Relaxed structures: amorphous SiO2/HfO2 with an oxide layer of 75% Mg and 25% Al

Each slab has the added oxide between SiO2 below and HfO2 above. Learned potentials melted, quenched and relaxed it. DFT then relaxed only its middle, for up to 12 steps.

A slab (Al2Hf24Mg6O105Si24), relaxed in r2SCAN:
161
Lattice="10.5 0 0 0 10.5 0 0 0 28" pbc="T T F"
O 2.996 5.014 5.048
O 5.366 3.873 5.449
O 5.246 6.572 5.389
Si 4.455 5.193 5.751
O 0.257 4.085 6.012
O 7.318 8.254 5.983
Si 1.819 4.564 6.116
O 7.016 1.911 6.188
O 10.146 8.079 6.338
Si 5.887 7.631 6.474
O 3.101 0.407 6.569
O 2.465 3.141 6.637
Si 5.922 2.995 6.709
O 4.772 8.794 6.726
O 1.563 6.036 6.779
Si 8.675 8.676 6.821
O 8.685 10.321 6.87
Si 8.118 1.306 7.222
Si 0.922 7.451 7.218
O 2.119 8.527 7.155
Si 3.167 1.871 7.317
O 9.255 2.443 7.333
Si 3.418 9.474 7.302
O 4.248 5.209 7.409
O 4.739 2.2 7.465
Si 10.026 3.853 7.466
O 6.521 4.073 7.8
O 6.17 6.789 7.847
O 9.201 5.213 7.866
O 8.483 7.932 8.247
Si 5.619 5.339 8.319
O 7.323 1.287 8.636
O 0.644 3.569 8.62
O 0.328 7.123 8.712
O 2.486 1.594 8.773
Si 9.276 6.598 8.765
O 3.622 9.763 8.905
Si 1.124 2.229 9.453
O 0.153 1.031 9.778
O 5.239 5.32 9.837
Si 6.876 1.018 10.179
O 5.174 0.837 10.305
O 9.118 6.498 10.373
Si 4.055 10.119 10.397
O 1.523 3.01 10.87
O 7.448 10.267 10.946
O 7.164 2.417 10.976
Mg 0.824 10.285 11.065
O 2.815 0.243 11.197
Si 5.264 4.973 11.417
O 4.657 8.9 11.381
O 9.37 3.739 11.494
Mg 3.796 1.982 11.638
O 0.788 5.514 11.568
Si 10.223 6.785 11.56
O 4.496 3.681 11.832
Si 0.477 3.922 11.759
O 6.88 4.917 11.758
O 0.338 8.295 11.755
Si 7.794 3.581 11.88
O 4.561 6.284 12.095
Mg 6.478 9.819 12.522
Si 4.44 7.784 12.598
O 9.364 6.495 12.909
O 0.56 0.499 12.955
O 5.292 0.948 13.096
O 0.762 3.263 13.226
O 7.679 3.217 13.494
O 5.812 8.064 13.495
O 2.847 1.642 13.65
O 3.148 8.02 13.551
Mg 0.371 9.163 13.62
Si 1.175 1.769 13.743
O 7.58 10.481 14.037
Si 4.204 1.011 14.286
Si 9.251 6.71 14.483
Hf 6.996 1.69 14.626
O 7.734 6.181 14.838
O 9.486 8.296 14.777
Al 6.254 7.113 14.918
O 4.141 10.073 15.038
Al 2.97 8.732 15.141
Mg 8.395 4.234 15.207
O 0.809 1.8 15.297
O 4.96 2.082 15.292
O 10.119 5.63 15.319
O 1.359 9.364 15.398
Mg 8.07 9.436 15.524
O 5.179 5.957 15.63
O 8.573 2.235 15.685
O 6.574 8.325 16.17
O 6.574 3.785 16.644
O 3.663 8.108 16.689
O 6.469 0.612 16.82
Hf 10.249 2.217 16.857
Si 5.556 5.082 16.885
O 1.243 7.246 16.948
O 9.076 10.442 16.887
O 9.125 4.134 17.12
Hf 0.204 9.123 17.073
Hf 5.136 9.429 17.185
O 3.892 0.573 17.297
O 4.243 4.149 17.299
O 9.242 7.521 17.282
Hf 5.073 2.206 17.392
O 1.107 3.746 17.444
Hf 10.445 5.727 17.431
O 0.868 0.756 17.744
O 6.494 5.798 18.073
Hf 7.846 0.419 18.5
Hf 7.779 3.914 18.544
Hf 2.607 7.45 18.482
Hf 2.637 4.224 18.646
Hf 7.79 7.551 18.606
O 6.551 9.214 18.647
Hf 2.51 0.335 18.695
O 1.388 9.074 18.716
O 6.498 2.261 18.806
O 9.064 2.183 18.876
O 1.333 5.797 18.94
O 3.533 2.307 19.02
O 3.896 9.2 19.036
O 8.956 5.718 19.08
O 3.837 5.867 19.076
O 9.023 9.26 19.129
O 2.63 0.517 20.717
O 7.881 0.517 20.706
O 2.631 3.996 20.715
O 7.882 3.995 20.707
O 2.644 7.506 20.712
O 7.895 7.506 20.702
O 5.159 0.508 20.912
O 10.411 0.508 20.912
O 5.16 4.001 20.911
O 10.411 4.001 20.913
O 5.17 7.505 20.9
O 10.422 7.504 20.903
Hf 4.043 2.255 21.203
Hf 9.295 2.254 21.196
Hf 4.055 5.754 21.194
Hf 9.307 5.752 21.189
Hf 4.054 9.255 21.196
Hf 9.307 9.255 21.188
Hf 1.385 0.505 22.303
Hf 6.638 0.506 22.295
Hf 1.386 4.001 22.302
Hf 6.638 4.001 22.295
Hf 1.393 7.503 22.296
Hf 6.644 7.504 22.288
O 0.237 2.254 22.726
O 2.681 2.257 22.684
O 5.49 2.256 22.724
O 7.931 2.256 22.675
O 0.248 5.757 22.72
O 2.689 5.753 22.666
O 5.499 5.759 22.716
O 7.939 5.753 22.658
O 0.247 9.251 22.719
O 2.689 9.257 22.668
O 5.5 9.252 22.718
O 7.94 9.257 22.657

A slab (Al2Hf24Mg6O105Si24), relaxed in r2SCAN:
161
Lattice="10.5 0 0 0 10.5 0 0 0 28" pbc="T T F"
O 10.183 8.895 5.035
O 0.717 1.18 5.259
O 9.416 6.224 5.307
O 10.373 3.712 5.384
O 7.665 4.291 5.656
Si 0.645 10.102 5.73
O 4.187 0.811 5.753
O 5.076 3.48 5.798
Si 9.2 7.764 5.801
O 2.51 2.918 5.935
O 7.568 8.087 5.855
O 2.205 9.547 5.886
Si 9.216 4.729 5.96
Si 0.905 2.618 6.061
O 4.89 8.663 6.208
Si 3.995 2.358 6.327
Si 6.223 4.49 6.404
O 5.842 6.102 6.366
Si 3.746 9.859 6.427
Si 6.169 7.696 6.664
O 10.27 10.38 7.064
O 9.73 7.758 7.336
O 9.373 4.705 7.59
O 0.59 2.769 7.681
O 4.166 2.169 7.947
O 6.368 3.982 7.932
O 7.996 1.863 8.05
O 3.679 10.112 8.047
Si 9.988 9.17 8.078
O 6.127 0.39 8.229
O 6.428 7.874 8.287
Si 10.389 3.931 8.603
Si 4.596 0.791 8.71
O 0.977 9.071 8.698
Si 7.523 3.245 8.77
O 8.571 9.499 8.755
Si 7.663 0.409 8.865
O 0.863 4.891 9.386
O 9.148 3.359 9.609
Si 6.582 7.326 9.82
O 5.821 5.907 9.949
O 8.192 6.918 10.071
Si 1.252 8.62 10.244
O 4.366 0.743 10.285
O 8.029 0.97 10.395
O 6.972 3.298 10.376
O 1.897 7.101 10.449
Si 1.187 5.66 10.811
O 6.144 8.51 10.751
O 10.225 8.528 10.78
O 2.091 9.848 10.827
Si 8.351 2.458 10.993
O 4.252 3.619 11.027
Al 5.567 4.701 11.12
Si 9.21 7.333 11.237
Si 3.239 0.336 11.425
O 10.29 6.067 11.554
O 1.912 4.532 11.701
O 2.559 1.794 11.78
Si 3.041 3.349 12.03
O 8.998 2.744 12.35
Mg 5.738 9.183 12.439
O 3.955 9.971 12.57
O 5.597 5.272 12.732
O 8.654 7.66 12.669
O 7.244 9.993 13.288
O 1.037 8.744 13.459
O 3.322 3.483 13.636
O 3.225 6.51 13.706
Mg 10.31 7.275 13.714
Si 4.868 6.193 13.843
O 5.627 7.632 13.825
Mg 3.098 8.622 13.875
O 9.743 0.391 14.029
O 1.831 0.578 14.22
Mg 9.688 2.813 14.257
Mg 7.511 8.021 14.268
Si 8.13 0.198 14.384
Si 0.633 10.032 14.356
O 7.696 1.711 14.828
O 1.138 3.278 14.928
O 0.611 5.893 14.91
Hf 2.785 2.019 15.138
Hf 2.43 4.993 15.097
O 8.875 6.95 15.112
O 4.715 5.321 15.232
O 4.696 1.355 15.327
O 8.876 4.249 15.329
Si 9.636 5.642 15.618
O 3.87 9.15 15.558
O 8.015 9.641 15.636
Al 6.232 2.001 15.765
O 0.584 9.46 15.856
O 3.202 3.567 16.503
O 6.157 3.377 16.857
O 2.848 6.073 16.974
Hf 4.452 10.115 17.023
O 2.622 0.978 17.078
O 6.39 0.877 17.177
Mg 7.851 4.5 17.171
O 9.649 5.62 17.242
Hf 4.658 4.91 17.27
O 6.432 5.946 17.272
O 9.756 0.53 17.533
Hf 7.913 9.986 17.631
Hf 1.174 9.978 17.651
O 5.985 8.933 17.828
O 3.045 9.047 18.144
O 0.699 8.205 18.387
O 8.155 3.111 18.543
O 8.359 8.259 18.474
O 0.987 3.113 18.56
Hf 2.78 2.268 18.749
Hf 2.587 7.137 18.659
Hf 9.841 2.07 18.845
Hf 6.228 2.186 18.791
O 4.498 3.464 18.843
Hf 9.803 6.809 18.822
Hf 6.482 7.211 18.758
O 4.531 0.892 19.142
O 4.519 6.291 19.07
O 1.132 0.694 19.322
O 7.864 0.685 19.319
O 1.083 5.922 19.34
O 8.008 5.913 19.359
O 2.776 1.932 20.913
O 6.276 1.93 20.913
O 9.782 1.934 20.915
O 2.775 7.182 20.911
O 6.279 7.178 20.909
O 9.787 7.184 20.912
O 2.773 4.654 21.11
O 6.275 4.652 21.106
O 9.776 4.655 21.106
O 2.777 9.905 21.113
O 6.276 9.902 21.107
O 9.778 9.905 21.111
Hf 1.027 0.52 21.399
Hf 4.526 0.518 21.398
Hf 8.026 0.517 21.398
Hf 1.025 5.771 21.395
Hf 4.524 5.767 21.392
Hf 8.025 5.767 21.394
Hf 2.772 3.182 22.498
Hf 6.273 3.18 22.498
Hf 9.776 3.184 22.498
Hf 2.777 8.431 22.498
Hf 6.276 8.428 22.496
Hf 9.779 8.433 22.5
O 1.026 1.89 22.871
O 4.524 1.885 22.871
O 8.022 1.885 22.869
O 1.022 4.332 22.925
O 4.524 4.326 22.919
O 8.024 4.328 22.921
O 1.026 7.138 22.872
O 4.527 7.133 22.865
O 8.027 7.135 22.865
O 1.028 9.58 22.928
O 4.528 9.575 22.923
O 8.024 9.577 22.924

A slab (Al2Hf24Mg6O105Si24), relaxed in r2SCAN:
161
Lattice="10.5 0 0 0 10.5 0 0 0 28" pbc="T T F"
O 1.71 0.561 5.154
O 2.025 3.406 5.281
O 2.77 6.049 5.544
O 9.518 6.581 5.534
O 8.828 3.955 5.593
O 10.242 9.147 5.628
O 4.935 7.755 5.657
O 2.35 8.626 5.662
Si 1.447 2 5.875
O 10.325 1.927 5.998
Si 1.227 9.735 5.997
O 7.623 1.511 6.103
Si 3.375 7.465 6.112
O 7.717 8.217 6.208
Si 2.111 4.739 6.258
Si 9.323 7.994 6.316
Si 8.882 2.516 6.37
Si 9.522 5.212 6.376
Si 6.15 8.318 6.628
O 5.924 9.937 6.721
O 0.576 4.932 6.756
Si 6.875 0.625 7.269
O 2.175 1.933 7.332
O 3.033 4.495 7.553
O 1.116 10.161 7.587
O 8.635 5.38 7.744
O 3.365 7.484 7.738
O 9.944 7.774 7.822
O 8.842 2.826 7.967
O 5.944 7.46 8.008
O 8.086 10.448 8.114
O 5.98 1.523 8.261
Si 1.67 0.915 8.485
Si 8.258 4.146 8.719
Si 4.543 7.228 8.827
O 6.67 3.954 8.942
Si 3.377 4.481 9.134
O 2.877 0.265 9.33
O 4.218 3.107 9.321
Si 5.75 2.699 9.369
O 4.427 5.756 9.44
Si 10.207 7.856 9.387
O 0.658 1.72 9.463
Si 8.344 10.281 9.721
O 1.296 7.757 9.806
O 4.261 8.413 9.919
O 9.57 9.256 9.906
O 9.113 3.791 10.141
O 8.726 1.232 10.231
O 2.24 4.53 10.22
O 9.539 6.641 10.209
Si 9.93 2.274 10.385
Si 3.546 9.788 10.385
O 7.061 9.945 10.623
O 6.181 2.496 10.907
O 4.626 0.107 11.202
Si 1.704 7.827 11.398
O 2.338 9.381 11.466
Si 9.533 6.752 11.851
Si 6.075 10.177 11.917
O 10.178 2.36 11.959
Mg 2.702 4.788 12.022
O 2.822 6.855 12.04
O 0.283 7.794 12.184
Mg 8.761 3.787 12.262
O 8.072 7.045 12.326
Si 5.9 2.502 12.528
O 10.113 5.318 12.51
O 5.923 8.851 12.668
O 6.28 0.949 12.919
O 4.42 3.089 12.926
Mg 4.39 7.765 13.044
O 7.083 3.409 13.239
Mg 2.308 10.36 13.226
O 1.623 3.972 13.463
Si 0.245 4.679 13.908
Mg 7.139 7.509 13.912
Mg 10.424 1.822 13.981
O 3.652 9.26 13.965
O 1.861 1.44 14.261
O 9.566 3.582 14.274
O 5.275 6.725 14.328
O 1.116 9.2 14.51
Hf 3.266 2.989 14.679
O 9.232 0.55 14.8
O 7.931 5.783 14.824
Al 9.964 9.481 15.04
O 0.434 5.666 15.145
O 8.669 8.325 15.195
Hf 7.621 3.902 15.255
Al 2.691 8.99 15.32
O 3.148 5.022 15.358
O 4.707 1.81 15.508
O 5.851 4.383 15.932
Hf 4.92 6.079 16.098
O 7.109 2.118 16.373
Hf 8.689 6.655 16.443
O 3.131 7.613 16.376
O 2.565 2.629 16.582
O 10.321 2.185 16.664
Hf 1.781 6.036 16.673
O 2.971 10.12 16.667
O 10.44 10.117 16.71
Si 5.576 1.517 16.837
O 6.662 7.243 16.793
Hf 8.672 0.926 16.919
O 0.081 7.386 16.859
O 8.815 4.611 17.038
Hf 1.501 0.957 17.162
O 6.044 10.481 17.292
O 3.722 5.402 17.79
O 1.242 4.636 17.958
O 4.84 2.249 18.169
Hf 10.066 3.498 18.178
Hf 3.185 3.583 18.24
Hf 6.766 8.717 18.169
O 8.502 9.883 18.187
Hf 3.09 8.748 18.273
Hf 10.301 8.773 18.287
O 8.707 2.067 18.643
O 8.545 7.445 18.579
O 1.665 7.416 18.68
O 4.935 7.976 18.684
O 1.481 10.025 18.683
O 1.482 2.218 18.76
O 3.252 3.41 20.347
O 10.246 3.414 20.341
O 3.261 8.659 20.342
O 6.768 8.665 20.346
O 10.251 8.66 20.337
O 6.752 3.417 20.352
O 3.259 0.883 20.534
O 6.757 0.887 20.541
O 10.254 0.886 20.531
O 3.257 6.131 20.543
O 6.756 6.138 20.549
O 10.256 6.132 20.538
Hf 1.505 1.999 20.82
Hf 5.007 2.002 20.832
Hf 8.505 2.006 20.826
Hf 1.506 7.245 20.824
Hf 5.007 7.25 20.831
Hf 8.509 7.253 20.828
Hf 3.253 4.66 21.934
Hf 6.754 4.667 21.939
Hf 10.253 4.661 21.93
Hf 3.259 9.912 21.925
Hf 6.762 9.915 21.931
Hf 10.257 9.914 21.921
O 1.508 0.559 22.345
O 1.498 3.365 22.295
O 5 3.368 22.308
O 8.505 3.372 22.304
O 1.507 8.617 22.29
O 5.012 8.618 22.301
O 8.517 8.621 22.303
O 5.007 0.559 22.355
O 8.51 0.565 22.352
O 1.504 5.808 22.358
O 5.001 5.811 22.363
O 8.507 5.816 22.359

A slab (Al2Hf24Mg6O105Si24), relaxed in r2SCAN:
161
Lattice="10.5 0 0 0 10.5 0 0 0 28" pbc="T T F"
O 8.546 9.016 5.047
O 9.991 1.163 5.244
O 8.214 6.169 5.277
O 1.482 3.083 5.673
O 9.409 3.753 5.69
Si 7.879 7.685 5.811
Si 9.007 10.452 5.799
O 6.736 4.058 5.873
O 7.59 0.715 6.016
Si 10.462 2.546 6.034
O 2.165 5.665 5.956
O 6.249 7.796 5.966
Si 8.198 4.75 6.12
O 4.088 3.887 6.293
O 3.49 7.952 6.26
Si 2.477 4.132 6.441
O 5.176 10.099 6.482
Si 4.969 8.501 6.704
Si 5.566 3.624 6.922
Si 2.273 7.023 6.854
O 0.841 7.789 6.904
Si 6.334 0.602 7.034
O 9.816 9.944 7.124
O 5.664 2.043 7.234
O 8.616 7.689 7.249
O 10.492 2.224 7.616
Si 10.016 8.405 7.625
O 8.33 4.993 7.737
O 2.137 4.033 8.026
O 5.89 4.426 8.32
O 4.992 8.235 8.293
O 6.987 0.029 8.399
O 2.608 6.528 8.379
O 1.148 0.113 8.906
Si 0.265 1.473 9.007
Si 7.31 4.896 9.001
Si 2.157 5.164 9.176
O 10.461 8.308 9.166
O 9.261 1.145 9.51
Si 7.862 0.424 9.685
Si 1.167 9.242 9.759
O 7.685 3.611 9.934
O 0.69 5.233 9.888
O 7.438 6.234 9.908
Si 4.379 8.448 9.851
O 2.688 8.793 9.892
O 1.035 2.279 10.164
O 3.226 4.716 10.253
O 8.152 9.559 10.521
O 5.076 9.66 10.617
O 4.531 7.116 10.718
O 7.012 1.275 10.818
O 5.254 3.193 10.872
Si 6.803 2.9 11.083
O 0.448 9.444 11.254
Si 0.193 5.132 11.444
Si 3.955 3.958 11.47
Si 8.008 6.439 11.454
O 9.088 5.24 11.614
Si 1.417 2.445 11.745
Si 9.317 9.243 11.683
Mg 6.433 10.081 11.836
O 2.981 2.754 11.949
O 9.013 7.682 11.864
O 0.518 3.714 12.182
O 0.944 6.292 12.248
Al 4.993 6.588 12.297
O 6.745 6.576 12.41
O 7.274 3.285 12.547
O 4.34 5.007 12.6
O 1.099 1.175 12.683
Mg 1.779 9.824 12.772
O 8.947 10.203 12.877
O 4.362 7.7 13.594
O 5.99 10.001 13.734
Mg 9.981 1.076 13.837
O 3.338 10.174 13.906
Hf 0.686 6.919 14.093
O 0.88 8.801 14.113
Si 4.618 9.233 14.146
Si 7.502 3.26 14.164
O 8.434 1.973 14.449
O 7.937 4.701 14.709
O 6.137 2.651 14.882
Mg 6.939 0.784 14.968
Mg 2.437 1.052 15.041
O 2.168 6.093 15.068
O 5.4 5.536 15.331
O 0.541 1.488 15.406
O 3.425 2.603 15.38
O 10.048 6.341 15.594
O 4.782 8.802 15.737
Hf 3.893 6.716 15.804
Al 7.075 5.591 15.946
Hf 4.816 3.51 16.204
O 7.051 0.077 16.829
O 7.392 7.193 16.856
O 2.203 0.406 17.065
O 6.78 4.259 17.118
O 3.623 4.976 17.095
O 2.217 7.622 17.07
Hf 0.649 6.019 17.151
Hf 0.504 1.908 17.266
O 1.133 3.935 17.395
Hf 6.062 8.805 17.368
Mg 0.919 9.273 17.542
O 4.827 7.173 17.7
O 9.126 2.447 17.764
O 10.066 0.147 17.971
O 10.298 7.725 18.031
O 4.204 2.481 18.064
O 9.46 5.36 18.201
Hf 8.209 0.621 18.456
Hf 2.764 3.972 18.582
Hf 7.996 3.957 18.611
Hf 8.508 7.177 18.648
O 4.589 9.569 18.554
Hf 3.332 0.668 18.651
Hf 3.252 7.729 18.765
O 7.427 9.096 18.977
O 1.823 2.13 19.136
O 2.092 5.878 19.131
O 7.103 2.175 19.219
O 2.056 9.338 19.199
O 7.172 5.762 19.279
O 3.143 0.489 20.802
O 8.395 0.491 20.811
O 3.142 3.993 20.804
O 8.392 3.994 20.811
O 3.144 7.491 20.802
O 8.394 7.49 20.809
O 0.615 0.496 21.002
O 5.867 0.498 21.001
O 0.614 3.995 20.999
O 5.866 3.997 21.002
O 0.616 7.495 21.001
O 5.868 7.497 21.003
Hf 1.729 2.247 21.286
Hf 6.981 2.247 21.293
Hf 1.73 5.745 21.287
Hf 6.982 5.746 21.295
Hf 1.731 9.245 21.287
Hf 6.983 9.247 21.294
Hf 4.394 0.495 22.387
Hf 9.647 0.495 22.394
Hf 4.395 3.995 22.388
Hf 9.647 3.995 22.393
Hf 4.395 7.495 22.389
Hf 9.647 7.495 22.393
O 0.293 2.247 22.815
O 3.1 2.244 22.757
O 5.541 2.246 22.815
O 8.351 2.247 22.766
O 0.294 5.744 22.813
O 3.102 5.747 22.758
O 5.541 5.745 22.816
O 8.352 5.747 22.769
O 0.293 9.247 22.814
O 3.101 9.243 22.76
O 5.541 9.248 22.815
O 8.353 9.243 22.768

A slab (Al2Hf24Mg6O105Si24), relaxed in r2SCAN:
161
Lattice="10.5 0 0 0 10.5 0 0 0 28" pbc="T T F"
O 1.194 2.421 5.078
O 9.444 0.815 5.438
O 3.773 2.955 5.503
O 1.853 4.984 5.461
O 1.628 7.661 5.556
O 5.391 8.342 5.712
O 7.312 9.922 5.737
Si 2.246 3.444 5.796
O 3.962 6.274 5.782
O 5.031 0.62 5.852
Si 0.433 1.247 5.9
O 1.341 10.381 5.857
O 9.752 8.802 6.027
Si 2.404 6.354 6.151
O 6.418 5.698 6.283
Si 0.856 8.887 6.294
Si 5.823 9.786 6.326
Si 8.786 10.09 6.289
Si 4.861 2.137 6.41
O 6.269 3.005 6.422
Si 5.295 6.881 6.426
Si 6.443 4.4 7.275
O 0.125 1.775 7.403
O 2.088 3.343 7.395
O 2.34 6.485 7.78
O 1.108 8.76 7.892
O 8.699 10.322 7.905
O 4.353 1.982 7.962
O 5.27 7.155 8.028
O 5.719 9.681 7.954
O 5.158 4.375 8.271
O 7.704 4.504 8.306
Si 0.986 2.712 8.383
Si 1.553 7.498 8.794
Si 5.941 8.342 8.883
O 0.121 3.906 9.031
Si 4.807 3.014 9.133
O 0.38 6.566 9.352
O 7.491 8.378 9.394
Si 8.425 9.771 9.359
O 1.582 1.764 9.553
O 6.105 2.354 9.852
Si 7.872 4.429 9.929
Si 0.031 5.179 10.066
O 2.343 7.925 10.136
O 3.651 3.127 10.24
O 5.085 8.684 10.201
O 9.715 9.314 10.161
O 7.613 0.344 10.261
O 8.97 5.49 10.361
O 8.481 2.948 10.478
O 3.75 0.531 10.697
Si 2.764 1.83 10.714
Si 7.284 1.838 10.827
O 6.57 4.808 10.776
Si 4.494 9.727 11.342
O 0.678 4.574 11.383
Mg 7.064 8.582 11.656
Si 9.946 9.736 11.742
O 9.906 0.824 11.784
Si 2.139 8.102 11.761
Hf 0.077 2.688 11.931
O 0.829 8.993 12.046
O 1.932 2.046 12.054
O 6.321 7.031 12.23
O 3.421 8.949 12.243
O 5.811 10.015 12.198
Si 6.356 5.48 12.273
O 7.095 1.932 12.43
O 8.706 9.111 12.631
O 4.958 4.787 12.711
O 2.049 6.787 12.68
O 7.601 5.015 13.28
O 9.694 3.136 13.545
Mg 6.736 0.315 13.65
O 3.732 2.533 13.805
Si 4.433 3.994 14.01
Hf 7.813 2.979 14.176
Mg 9.433 8.284 14.323
O 10.204 6.305 14.375
Hf 1.726 6.178 14.505
O 3.273 4.913 14.732
Al 8.534 5.758 14.661
O 0.29 9.514 14.679
O 5.771 3.478 14.813
O 7.921 1.216 15.049
O 5.616 0.326 15.21
O 7.952 7.315 15.277
Hf 4.135 1.532 15.426
O 2.266 7.85 15.415
O 2.637 0.144 15.518
Si 1.577 9.387 15.562
O 8.318 4.321 15.687
Hf 7.144 0.472 16.874
O 3.253 2.441 17.039
O 1.39 5.532 17.014
O 5.982 9.183 17.047
O 5.881 2.263 17.06
O 0.822 2.583 17.098
O 6.432 5.75 17.236
Hf 7.443 7.712 17.224
O 1.264 9.321 17.173
O 8.499 9.551 17.391
Mg 1.918 0.777 17.507
Hf 7.381 3.842 17.462
Mg 2.106 7.479 17.486
Al 2.088 3.865 17.558
O 8.352 1.953 17.719
O 9.131 7.066 17.98
O 3.866 7.502 18.246
O 3.657 4.338 18.437
O 3.652 0.399 18.478
O 8.997 4.274 18.533
Hf 4.668 2.262 18.626
Hf 10.108 2.377 18.605
Hf 4.984 5.844 18.646
Hf 10.444 5.777 18.613
Mg 10.255 9.21 18.57
Hf 4.858 9.299 18.671
O 6.155 0.528 19.017
O 0.604 0.629 19.04
O 6.133 3.946 19.113
O 1.046 3.986 19.129
O 0.985 7.457 19.116
O 6.297 7.581 19.113
O 4.998 2.286 20.739
O 10.249 2.288 20.738
O 4.997 5.789 20.738
O 10.247 5.79 20.736
O 4.997 9.287 20.736
O 10.248 9.29 20.736
O 2.276 2.28 20.934
O 7.526 2.282 20.934
O 2.276 5.779 20.933
O 7.526 5.78 20.936
O 2.276 9.281 20.933
O 7.526 9.281 20.933
Hf 1.163 0.531 21.222
Hf 6.413 0.53 21.221
Hf 1.163 4.03 21.221
Hf 6.413 4.032 21.223
Hf 1.164 7.531 21.22
Hf 6.413 7.531 21.222
Hf 3.749 2.28 22.323
Hf 9 2.281 22.323
Hf 3.748 5.78 22.323
Hf 8.999 5.781 22.322
Hf 3.749 9.279 22.321
Hf 8.999 9.28 22.322
O 2.604 0.53 22.748
O 5.045 0.532 22.694
O 7.854 0.531 22.746
O 10.295 0.535 22.695
O 2.603 4.029 22.748
O 5.044 4.035 22.694
O 10.295 4.036 22.692
O 2.603 7.529 22.746
O 5.044 7.535 22.695
O 7.854 7.53 22.747
O 10.295 7.536 22.692
O 7.854 4.03 22.75

A slab (Al2Hf24Mg6O105Si24), relaxed in r2SCAN:
161
Lattice="10.5 0 0 0 10.5 0 0 0 28" pbc="T T F"
O 4.05 3.231 5.207
O 6.595 4.036 5.279
O 1.349 4.02 5.459
O 7.47 6.649 5.47
O 6.12 1.372 5.616
O 5.039 7.69 5.625
O 3.249 5.728 5.689
Si 5.555 2.891 5.791
O 6.96 9.418 5.826
Si 2.902 4.169 5.939
O 9.084 4.483 5.878
Si 7.578 5.099 6.043
Si 6.583 7.89 6.106
O 8.576 0.774 6.298
Si 0.034 3.964 6.444
Si 3.808 7.034 6.454
Si 7.029 0.372 6.552
O 2.605 8.134 6.563
O 0.008 2.388 6.831
O 0.534 10.145 6.795
Si 9.966 0.881 7.108
O 5.448 2.96 7.398
Si 1.488 8.949 7.449
O 2.979 3.756 7.53
O 0.316 5.029 7.635
O 6.995 5.216 7.579
O 6.71 7.757 7.73
O 4.504 6.445 7.827
O 0.514 7.755 8.005
O 6.599 0.377 8.177
Si 6.077 6.374 8.297
Si 4.164 3.02 8.355
O 2.411 9.719 8.535
O 9.461 0.794 8.637
Si 0.559 6.25 8.646
O 3.743 1.508 8.763
Si 7.925 0.462 9.244
O 2.035 5.959 9.328
Si 2.96 0.341 9.565
O 3.897 3.875 9.704
O 9.975 6.308 9.817
O 8.029 9.452 9.803
O 6.192 6.301 9.888
O 1.602 0.9 10.276
Si 2.91 5.021 10.326
O 7.575 1.592 10.352
O 6.266 3.897 10.652
O 3.909 10.332 10.819
Si 5.675 5.339 11.106
O 4.059 5.792 11.166
Si 7.834 8.871 11.302
Si 6.775 2.55 11.403
O 1.877 4.37 11.389
Si 9.724 6.559 11.386
O 8.275 7.273 11.481
Si 1.346 1.13 11.848
O 5.398 1.794 11.834
O 6.38 9.06 11.857
O 0.32 2.379 11.966
O 9.909 5.07 12.035
O 8.968 9.693 12.143
Si 4.304 0.687 12.182
O 0.212 7.648 12.153
Si 0.596 3.969 12.279
O 2.812 1.378 12.562
O 6.057 5.693 12.622
O 7.61 3.016 12.68
O 0.884 10.284 12.675
Mg 5.654 7.637 12.786
Si 10.269 9.078 12.864
O 4.665 0.033 13.632
O 0.854 3.974 13.865
O 4.688 7.36 14.296
Mg 4.779 5.401 14.39
O 9.919 8.885 14.424
Mg 2.672 0.236 14.551
Hf 7.784 3.688 14.552
O 9.391 2.36 14.883
Si 0.394 2.956 15.036
Al 5.271 0.918 15.146
O 1.203 1.54 15.108
O 8.753 5.377 15.061
O 2.837 5.654 15.124
Al 3.227 7.395 15.133
O 2.303 8.859 15.121
O 6.686 1.975 15.215
Mg 9.945 0.264 15.334
Mg 9.81 7.045 15.333
O 6.223 4.658 15.442
O 3.771 1.687 15.48
O 0.684 3.718 16.452
O 5.878 10.42 16.571
O 8.504 0.086 16.84
O 0.745 7.062 16.76
O 0.55 10.257 16.833
O 3.363 7.255 16.945
O 6.102 7.28 16.855
O 8.606 7.341 16.901
O 8.189 3.553 16.985
Hf 7.27 5.583 16.971
Hf 2.341 1.935 17.071
Hf 2.171 5.367 17.109
O 3.119 10.498 17.091
Hf 7.282 1.734 17.193
O 3.237 3.68 17.188
Hf 1.934 8.845 17.292
Hf 7.183 8.898 17.336
O 0.514 1.917 18.305
O 5.722 1.883 18.324
O 5.773 5.258 18.298
Hf 9.832 3.594 18.389
Hf 4.554 0.108 18.484
Hf 9.933 0.072 18.472
O 0.539 5.23 18.514
Hf 9.96 7.037 18.473
Hf 4.71 7.052 18.48
Mg 4.631 3.625 18.616
O 8.519 5.43 18.788
O 0.538 8.765 18.816
O 5.818 8.938 18.765
O 3.23 1.721 18.929
O 8.541 1.792 18.885
O 3.215 5.62 18.889
O 3.279 8.832 18.942
O 8.501 8.933 18.904
O 4.431 0.117 20.571
O 9.68 0.117 20.565
O 4.429 3.613 20.572
O 9.678 3.614 20.567
O 4.426 7.111 20.566
O 9.676 7.112 20.56
O 1.901 0.116 20.765
O 7.148 0.112 20.762
O 1.898 3.614 20.766
O 7.147 3.611 20.765
O 1.895 7.114 20.755
O 7.146 7.113 20.754
Hf 8.264 1.863 21.049
Hf 3.012 5.365 21.05
Hf 8.262 5.363 21.044
Hf 3.012 8.863 21.047
Hf 8.262 8.862 21.042
Hf 3.015 1.865 21.056
Hf 0.423 7.113 22.147
Hf 5.675 7.111 22.15
Hf 0.426 0.112 22.152
Hf 5.677 0.11 22.156
Hf 0.423 3.614 22.155
Hf 5.676 3.612 22.157
O 4.378 1.866 22.536
O 9.627 1.865 22.527
O 4.377 5.366 22.527
O 9.625 5.368 22.523
O 4.378 8.861 22.522
O 9.627 8.864 22.517
O 1.569 1.864 22.579
O 6.821 1.86 22.576
O 1.568 5.366 22.573
O 6.82 5.364 22.571
O 1.57 8.86 22.572
O 6.822 8.859 22.572
